Relaxed crystal structures

AgZnAl (Amm2), relaxed in r2SCAN:
{"group": "Amm2", "cell": {"a": 4.731, "b": 8.28, "c": 4.796}, "sites": [["Ag", "2a", 0, 0, 0], ["Zn", "4d", 0, 0.3307, 0.011], ["Ag", "2b", 0.5, 0, 0.3651], ["Al", "4e", 0.5, 0.3327, 0.3614]]}

Ag2Au2Zn (C2/c), relaxed in r2SCAN:
{"group": "C2/c", "cell": {"a": 9.767, "b": 5.066, "c": 7.372, "beta": 113.44}, "sites": [["Ag", "8f", 0.0992, 0.1563, 0.4503], ["Au", "8f", 0.1938, 0.3462, 0.1434], ["Zn", "4e", 0, 0.6513, 0.25]]}

Ag2Au2Zn (C2/m), relaxed in r2SCAN:
{"group": "C2/m", "cell": {"a": 9.049, "b": 3.971, "c": 6.34, "beta": 132.66}, "sites": [["Zn", "2a", 0, 0, 0], ["Au", "4i", 0.4039, 0, 0.1881], ["Ag", "4i", 0.8043, 0, 0.4062]]}

NdAg2Zn3 (P6/mmm), relaxed in r2SCAN:
{"group": "P6/mmm", "cell": {"a": 5.375, "c": 4.454}, "sites": [["Nd", "1a", 0, 0, 0], ["Ag", "2c", "1/3", "2/3", 0], ["Zn", "3g", 0.5, 0, 0.5]]}
